Relaxed structures: Im-3m Mo(110) on Fd-3m C(110)

4 cells of Mo(110) on 3 of C(110), with [1-10] along [1-1-2]; the film is strained by −2.1% and −2.1% in the plane and +1.5% along its normal. The learned potential PET-MAD placed the film on the substrate, for up to three pairs of terminations. DFT then relaxed up to 6 Å on each side of the interface, with the rest of the substrate held and the rest of the film rigid, and the same atoms of each slab alone.

The strained slab of Im-3m Mo(110) alone (Mo24), relaxed in r2SCAN+rVV10:
24
Lattice="2.5165 3.5588 0 -5.0329 3.5588 0 0 0 25.6" pbc="T T F"
Mo -0.038 1.035 7.227
Mo -2.555 2.814 7.227
Mo -0.038 3.704 7.227
Mo -2.555 5.483 7.227
Mo -1.297 1.924 9.403
Mo 1.22 2.814 9.403
Mo -3.813 3.704 9.403
Mo -1.297 4.593 9.403
Mo -0.039 1.034 11.668
Mo -2.555 2.813 11.668
Mo -0.039 3.703 11.668
Mo -2.555 5.482 11.668
Mo -1.298 1.923 13.923
Mo 1.219 2.813 13.923
Mo -3.814 3.703 13.923
Mo -1.298 4.592 13.923
Mo -0.036 1.034 16.177
Mo -2.552 2.813 16.177
Mo -0.035 3.703 16.177
Mo -2.552 5.482 16.177
Mo -1.295 1.926 18.363
Mo 1.221 2.815 18.363
Mo -3.812 3.705 18.363
Mo -1.295 4.595 18.363
